Relaxed structures from a DFT study of a single Cu adatom on W(100)

They can include metastable forms and reference structures, such as a clean host or a free molecule. Learned potentials proposed many of the starting structures, and made any amorphous part.

A clean slab (W96), relaxed in r2SCAN+rVV10 with the first 32 atoms held:
96
Lattice="12.6464 0 0 0 12.6464 0 0 0 23.4" pbc="T T F"
W 0 0 2
W 3.162 0 2
W 6.323 0 2
W 9.485 0 2
W 0 3.162 2
W 3.162 3.162 2
W 6.323 3.162 2
W 9.485 3.162 2
W 0 6.323 2
W 3.162 6.323 2
W 6.323 6.323 2
W 9.485 6.323 2
W 0 9.485 2
W 3.162 9.485 2
W 6.323 9.485 2
W 9.485 9.485 2
W 1.581 1.581 3.581
W 4.742 1.581 3.581
W 7.904 1.581 3.581
W 11.066 1.581 3.581
W 1.581 4.742 3.581
W 4.742 4.742 3.581
W 7.904 4.742 3.581
W 11.066 4.742 3.581
W 1.581 7.904 3.581
W 4.742 7.904 3.581
W 7.904 7.904 3.581
W 11.066 7.904 3.581
W 1.581 11.066 3.581
W 4.742 11.066 3.581
W 7.904 11.066 3.581
W 11.066 11.066 3.581
W 3.16 0.002 5.16
W 9.483 0.002 5.16
W 3.163 3.16 5.16
W 6.321 3.163 5.16
W 9.487 3.16 5.16
W 12.645 3.163 5.16
W 0.002 6.321 5.16
W 3.16 6.325 5.16
W 6.325 6.321 5.16
W 9.483 6.325 5.16
W 3.163 9.483 5.16
W 6.321 9.487 5.16
W 9.487 9.483 5.16
W 12.645 9.487 5.16
W 0.002 12.645 5.16
W 6.325 12.645 5.16
W 1.59 1.571 6.731
W 4.733 1.59 6.731
W 7.913 1.571 6.731
W 11.056 1.59 6.731
W 4.752 4.733 6.731
W 11.075 4.733 6.731
W 1.571 4.752 6.731
W 7.894 4.752 6.731
W 1.59 7.894 6.731
W 4.733 7.913 6.731
W 7.913 7.894 6.731
W 11.056 7.913 6.731
W 1.571 11.075 6.731
W 4.752 11.056 6.731
W 7.894 11.075 6.731
W 11.075 11.056 6.731
W 6.297 0.026 8.318
W 12.62 0.026 8.318
W 0.026 3.135 8.318
W 6.35 3.135 8.318
W 3.135 3.188 8.318
W 9.459 3.188 8.318
W 3.188 6.297 8.318
W 6.297 6.35 8.318
W 9.511 6.297 8.318
W 12.62 6.35 8.318
W 0.026 9.459 8.318
W 3.135 9.511 8.318
W 6.35 9.459 8.318
W 9.459 9.511 8.318
W 3.188 12.62 8.318
W 9.511 12.62 8.318
W 1.767 1.394 9.798
W 8.091 1.394 9.798
W 4.556 1.767 9.798
W 10.879 1.767 9.798
W 4.929 4.556 9.798
W 11.252 4.556 9.798
W 1.394 4.929 9.798
W 7.717 4.929 9.798
W 1.767 7.717 9.798
W 8.091 7.717 9.798
W 4.556 8.091 9.798
W 10.879 8.091 9.798
W 4.929 10.879 9.798
W 11.252 10.879 9.798
W 1.394 11.252 9.798
W 7.717 11.252 9.798

A clean slab (W96), relaxed in PBEsol with the first 32 atoms held:
96
Lattice="12.618 0 0 0 12.618 0 0 0 23.3473" pbc="T T F"
W 0 0 1.996
W 3.155 0 1.996
W 6.309 0 1.996
W 9.463 0 1.996
W 0 3.155 1.996
W 3.155 3.155 1.996
W 6.309 3.155 1.996
W 9.463 3.155 1.996
W 0 6.309 1.996
W 3.155 6.309 1.996
W 6.309 6.309 1.996
W 9.463 6.309 1.996
W 0 9.463 1.996
W 3.155 9.463 1.996
W 6.309 9.463 1.996
W 9.463 9.463 1.996
W 1.577 1.577 3.573
W 4.732 1.577 3.573
W 7.886 1.577 3.573
W 11.041 1.577 3.573
W 1.577 4.732 3.573
W 4.732 4.732 3.573
W 7.886 4.732 3.573
W 11.041 4.732 3.573
W 1.577 7.886 3.573
W 4.732 7.886 3.573
W 7.886 7.886 3.573
W 11.041 7.886 3.573
W 1.577 11.041 3.573
W 4.732 11.041 3.573
W 7.886 11.041 3.573
W 11.041 11.041 3.573
W 3.153 0.002 5.143
W 9.462 0.002 5.143
W 3.156 3.153 5.143
W 6.307 3.156 5.143
W 9.465 3.153 5.143
W 12.616 3.156 5.143
W 0.002 6.307 5.143
W 3.153 6.311 5.143
W 6.311 6.307 5.143
W 9.462 6.311 5.143
W 3.156 9.462 5.143
W 6.307 9.465 5.143
W 9.465 9.462 5.143
W 12.616 9.465 5.143
W 0.002 12.616 5.143
W 6.311 12.616 5.143
W 1.587 1.568 6.715
W 4.722 1.587 6.715
W 7.896 1.568 6.715
W 11.031 1.587 6.715
W 1.568 4.741 6.715
W 4.741 4.722 6.715
W 7.877 4.741 6.715
W 11.05 4.722 6.715
W 1.587 7.877 6.715
W 4.722 7.896 6.715
W 7.896 7.877 6.715
W 11.031 7.896 6.715
W 4.741 11.031 6.715
W 11.05 11.031 6.715
W 1.568 11.05 6.715
W 7.877 11.05 6.715
W 6.28 0.029 8.298
W 12.589 0.029 8.298
W 0.029 3.125 8.298
W 6.338 3.125 8.298
W 3.125 3.184 8.298
W 9.434 3.184 8.298
W 3.184 6.28 8.298
W 6.28 6.338 8.298
W 9.493 6.28 8.298
W 12.589 6.338 8.298
W 0.029 9.434 8.298
W 6.338 9.434 8.298
W 3.125 9.493 8.298
W 9.434 9.493 8.298
W 3.184 12.589 8.298
W 9.493 12.589 8.298
W 1.754 1.4 9.765
W 8.063 1.4 9.765
W 4.555 1.754 9.765
W 10.864 1.754 9.765
W 4.909 4.555 9.765
W 11.218 4.555 9.765
W 1.4 4.909 9.765
W 7.709 4.909 9.765
W 1.754 7.709 9.765
W 8.063 7.709 9.765
W 4.555 8.063 9.765
W 10.864 8.063 9.765
W 4.909 10.864 9.765
W 11.218 10.864 9.765
W 1.4 11.218 9.765
W 7.709 11.218 9.765

A clean slab (W96), relaxed in RPBE with the first 32 atoms held:
96
Lattice="12.7901 0 0 0 12.7901 0 0 0 23.6658" pbc="T T F"
W 0 0 2.023
W 3.197 0 2.023
W 6.395 0 2.023
W 9.592 0 2.023
W 0 3.197 2.023
W 3.197 3.197 2.023
W 6.395 3.197 2.023
W 9.592 3.197 2.023
W 0 6.395 2.023
W 3.197 6.395 2.023
W 6.395 6.395 2.023
W 9.592 6.395 2.023
W 0 9.592 2.023
W 3.197 9.592 2.023
W 6.395 9.592 2.023
W 9.592 9.592 2.023
W 1.599 1.599 3.621
W 4.796 1.599 3.621
W 7.994 1.599 3.621
W 11.191 1.599 3.621
W 1.599 4.796 3.621
W 4.796 4.796 3.621
W 7.994 4.796 3.621
W 11.191 4.796 3.621
W 1.599 7.994 3.621
W 4.796 7.994 3.621
W 7.994 7.994 3.621
W 11.191 7.994 3.621
W 1.599 11.191 3.621
W 4.796 11.191 3.621
W 7.994 11.191 3.621
W 11.191 11.191 3.621
W 3.196 0.001 5.218
W 9.591 0.001 5.218
W 3.199 3.196 5.218
W 6.393 3.199 5.218
W 9.594 3.196 5.218
W 12.789 3.199 5.218
W 0.001 6.393 5.218
W 3.196 6.396 5.218
W 6.396 6.393 5.218
W 9.591 6.396 5.218
W 3.199 9.591 5.218
W 6.393 9.594 5.218
W 9.594 9.591 5.218
W 12.789 9.594 5.218
W 0.001 12.789 5.218
W 6.396 12.789 5.218
W 1.609 1.588 6.806
W 4.786 1.609 6.806
W 8.004 1.588 6.806
W 11.181 1.609 6.806
W 1.588 4.807 6.806
W 4.807 4.786 6.806
W 7.983 4.807 6.806
W 11.202 4.786 6.806
W 1.609 7.983 6.806
W 4.786 8.004 6.806
W 8.004 7.983 6.806
W 11.181 8.004 6.806
W 1.588 11.202 6.806
W 4.807 11.181 6.806
W 7.983 11.202 6.806
W 11.202 11.181 6.806
W 6.366 0.029 8.413
W 12.761 0.029 8.413
W 0.029 3.169 8.413
W 3.169 3.226 8.413
W 6.424 3.169 8.413
W 9.564 3.226 8.413
W 3.226 6.366 8.413
W 6.366 6.424 8.413
W 9.621 6.366 8.413
W 12.761 6.424 8.413
W 0.029 9.564 8.413
W 3.169 9.621 8.413
W 6.424 9.564 8.413
W 9.564 9.621 8.413
W 3.226 12.761 8.413
W 9.621 12.761 8.413
W 1.789 1.408 9.905
W 8.184 1.408 9.905
W 4.606 1.789 9.905
W 11.001 1.789 9.905
W 4.987 4.606 9.905
W 11.382 4.606 9.905
W 1.408 4.987 9.905
W 7.803 4.987 9.905
W 1.789 7.803 9.905
W 8.184 7.803 9.905
W 4.606 8.184 9.905
W 11.001 8.184 9.905
W 4.987 11.001 9.905
W 11.382 11.001 9.905
W 1.408 11.382 9.905
W 7.803 11.382 9.905
